Relaxed surfaces of Cu3Ir4O12 (Im-3)

Miller indices refer to the conventional cell with roughly a = 7.5 Å. A slab's termination, or an adsorbate's site, needn't be the most stable one. Unless it was free, the lattice is the bulk crystal's, which may come from another functional.

A (310) slab (12 Cu, 16 Ir and 48 O atoms, net moment 4.3 μB), relaxed in RPBE with the first 38 atoms held:
76
Lattice="7.4987 0 0 -3.7494 11.8565 0 0 0 23.7021" pbc="T T F"
O 1.614 0.106 6.034
O 5.885 0.106 6.034
O 3.749 1.917 6.344
Ir 1.979 1.752 6.978
Ir 5.52 1.752 6.978
Cu 3.749 7.776 7.01
O 0 10.665 7.147
Cu 0 8.784 7.215
O 0 1.998 7.259
O 2.488 6.221 7.32
O 5.011 6.221 7.32
O -2.077 8.839 7.534
O 2.077 8.839 7.534
Cu 3.749 4.757 7.699
Ir -1.865 11.088 7.734
Ir 1.865 11.088 7.734
O 2.299 3.453 8.13
O 5.2 3.453 8.13
O 0 7.203 8.202
O 3.749 11.285 8.177
Cu 0 1.186 8.941
Cu 3.749 1.186 8.941
Ir -1.875 7.114 8.941
Ir 1.875 7.114 8.941
O 3.749 6.837 9.601
O -1.403 10.753 9.704
O 1.403 10.753 9.704
O 0 2.939 9.765
O -1.336 5.485 9.982
O 1.336 5.485 9.982
Ir 1.875 3.557 10.127
Ir 5.624 3.557 10.127
Cu 0 9.485 10.127
O 2.413 1.629 10.272
O 5.085 1.629 10.272
O 3.749 4.175 10.489
O -1.403 8.218 10.55
O 1.403 8.218 10.55
O 0 0.259 10.651
Cu -0.001 5.921 11.336
Cu 3.748 5.926 11.331
Ir -1.853 11.848 11.31
Ir 1.851 11.849 11.309
O 3.749 7.751 12.018
O -0.001 11.677 12.013
O 1.362 3.738 12.069
O 6.136 3.737 12.07
Cu 0.003 2.464 12.398
Ir -1.89 8.314 12.539
Ir 1.888 8.316 12.538
O -2.374 10.29 12.458
O 2.372 10.291 12.456
O -1.391 6.365 12.606
O 1.388 6.366 12.605
O 6.087 1.242 12.8
O 1.433 1.254 12.794
O 3.747 4.972 13.03
O -0.001 8.938 13.046
Ir 1.866 4.782 13.78
Ir 5.63 4.779 13.781
Cu -0.003 10.718 13.797
Cu 3.747 10.713 13.858
O -2.406 8.368 14.343
O 2.404 8.37 14.342
O -0.003 4.561 14.377
O 3.747 0.59 14.695
Ir 1.795 1.292 14.72
Ir 5.69 1.288 14.716
O 2.335 3.119 14.659
O 5.154 3.117 14.657
Cu 3.748 7.11 14.82
O -2.378 11.362 15.026
O 2.373 11.361 15.029
O 2.341 5.88 15.197
O 5.151 5.875 15.198
O -0.005 1.817 15.251

A (310) slab with O2H added as an adsorbate (12 Cu, 1 H, 16 Ir and 50 O atoms, net moment 3.7 μB), relaxed in RPBE with the first 38 atoms held:
79
Lattice="7.4987 0 0 -3.7494 11.8565 0 0 0 23.7021" pbc="T T F"
O 1.614 0.106 6.034
O 5.885 0.106 6.034
O 3.749 1.917 6.344
Ir 1.979 1.752 6.978
Ir 5.52 1.752 6.978
Cu 3.749 7.776 7.01
O 0 10.665 7.147
Cu 0 8.784 7.215
O 0 1.998 7.259
O 2.488 6.221 7.32
O 5.011 6.221 7.32
O -2.077 8.839 7.534
O 2.077 8.839 7.534
Cu 3.749 4.757 7.699
Ir -1.865 11.088 7.734
Ir 1.865 11.088 7.734
O 2.299 3.453 8.13
O 5.2 3.453 8.13
O 0 7.203 8.202
O 3.749 11.285 8.177
Cu 0 1.186 8.941
Cu 3.749 1.186 8.941
Ir -1.875 7.114 8.941
Ir 1.875 7.114 8.941
O 3.749 6.837 9.601
O -1.403 10.753 9.704
O 1.403 10.753 9.704
O 0 2.939 9.765
O -1.336 5.485 9.982
O 1.336 5.485 9.982
Ir 1.875 3.557 10.127
Ir 5.624 3.557 10.127
Cu 0 9.485 10.127
O 2.413 1.629 10.272
O 5.085 1.629 10.272
O 3.749 4.175 10.489
O -1.403 8.218 10.55
O 1.403 8.218 10.55
O 0.004 0.266 10.651
Ir 5.614 0.009 11.317
Cu 0.003 5.924 11.333
Cu 3.751 5.926 11.323
Ir -1.849 11.85 11.31
O 3.761 7.747 12.017
O 0.009 11.671 12.003
O 1.32 3.733 12.063
O 6.103 3.697 12.069
Cu -0.026 2.437 12.434
O 2.415 10.267 12.396
Ir -1.878 8.316 12.539
Ir 1.901 8.313 12.529
O -2.364 10.291 12.461
O -1.401 6.362 12.584
O 1.392 6.36 12.601
O 1.428 1.249 12.808
O 6.118 1.166 12.88
O 3.743 4.962 13.013
O 0.016 8.936 13.039
Ir 5.63 4.766 13.745
Ir 1.866 4.773 13.771
Cu 0.053 10.711 13.782
Cu 3.75 10.729 13.841
O -2.397 8.365 14.342
O 2.407 8.354 14.336
O -0.007 4.579 14.367
O 2.332 3.112 14.628
O 5.18 3.119 14.603
O 3.702 0.553 14.682
Ir 1.829 1.267 14.715
Cu 3.756 7.1 14.807
Ir 5.669 1.281 14.874
O 2.297 11.31 14.924
O -2.402 11.356 15.034
O 2.344 5.874 15.184
O 5.158 5.871 15.164
O 0.039 1.818 15.326
O 5.272 1.435 16.76
H -0.502 2.205 16.933
O 6.221 2.095 17.564

A (411) slab (18 Cu, 24 Ir and 72 O atoms, net moment 19 μB), relaxed in r2SCAN with the first 47 atoms held:
114
Lattice="10.424 0 0 -5.212 11.0563 0 0 0 25.5577" pbc="T T F"
O -0.924 9.921 10.723
Ir 0 0.614 10.822
Ir 5.212 0.614 10.822
Cu -2.606 6.142 10.822
O -0.726 6.111 10.811
Cu 2.606 6.142 10.822
O 5.938 6.173 10.833
O 6.136 2.364 10.92
O -3.562 10.59 11.009
O -2.639 7.915 11.448
O 4.288 4.105 11.536
O 3.562 1.337 11.646
Ir 2.606 3.071 11.69
Ir 7.818 3.071 11.69
O 1.65 4.805 11.734
Cu 0 8.599 11.69
O 0.924 2.037 11.845
O 2.639 9.284 11.932
O 3.562 6.609 12.372
O -0.924 3.779 12.46
O 4.486 11.025 12.548
Cu 2.606 0 12.559
O 5.938 0.031 12.57
Cu 7.818 0 12.559
Ir 0 5.528 12.559
Ir 5.212 5.528 12.559
O 6.862 4.448 12.746
O 0.924 7.278 12.658
O 7.785 1.773 13.186
O -0.924 9.019 13.273
Cu 0 2.457 13.428
O -1.65 6.251 13.384
Ir -2.606 7.985 13.428
Ir 2.606 7.985 13.428
O -3.562 9.719 13.472
O 6.136 6.951 13.582
O 2.639 3.141 13.67
O 3.562 0.466 14.109
O 4.288 8.693 14.198
O 0.726 4.945 14.307
Cu 2.606 4.914 14.296
O 4.486 4.883 14.285
Cu 7.818 4.914 14.296
Ir 0 10.442 14.296
Ir 5.212 10.442 14.296
O 0.924 1.135 14.395
O 1.65 9.361 14.483
O 6.756 3.504 6.602
O 4.146 3.437 7.502
O 6.862 0.972 7.604
O 3.802 6.187 7.553
Ir 5.685 2.362 7.702
O -1.307 5.631 8.02
Cu -2.738 6.957 8.095
O 8.779 2.624 8.23
O 6.413 5.619 8.153
Ir 7.571 3.978 8.25
Ir 3.152 4.644 8.513
O -2.687 10.47 8.46
Cu -4.583 10.162 8.59
O -1.402 8.07 8.752
O 6.299 8.228 8.771
Cu 2.609 1.232 9.039
O 4.523 1.225 9.025
O 0.723 1.032 9.052
Cu 7.917 1.201 9.056
Ir 4.921 6.482 9.059
Ir -0.015 6.716 9.138
O 1.679 5.676 9.27
O 2.532 3.044 9.665
O 4.244 10.274 9.664
Cu 5.133 3.635 9.9
O 3.543 7.498 9.919
Ir -2.538 9.209 9.943
O 1.644 10.906 9.933
Ir 2.624 9.205 10.008
O 0.934 8.192 10.098
O 7.866 4.36 10.195
O 8.8 1.687 10.63
O 2.388 6.682 14.886
O -0.952 2.891 14.994
O 6.837 3.505 15.126
Ir 2.61 1.837 15.226
Ir 7.809 1.784 15.18
Cu 5.238 7.384 15.21
O 8.808 0.055 15.255
O 6.148 0.742 15.348
O -2.73 8.056 15.447
O -1.517 5.398 15.768
O -0.861 9.809 15.939
O 4.276 2.497 16.016
Ir 5.225 4.221 16.042
O -4.561 9.915 15.966
Cu -2.742 9.876 16
Ir 0.061 4.256 16.102
O 6.207 6 16.142
Cu 2.765 9.63 16.097
O 1.688 3.219 16.213
O 2.524 0.573 16.581
O 4.16 7.734 16.664
Ir 2.72 6.514 16.798
Ir -2.461 6.661 16.884
O 1.053 5.659 17.025
O 7.75 1.83 17.09
O 3.794 5.037 17.056
O 1.834 8.38 17.276
Cu 5.731 1.51 17.416
O -0.875 7.577 17.392
Ir 0.135 9.158 17.431
O -0.738 3.594 17.626
O 5.966 3.434 17.665
Cu 7.842 3.619 17.685
O 0.426 10.824 18.031
O 7.779 5.407 18.216
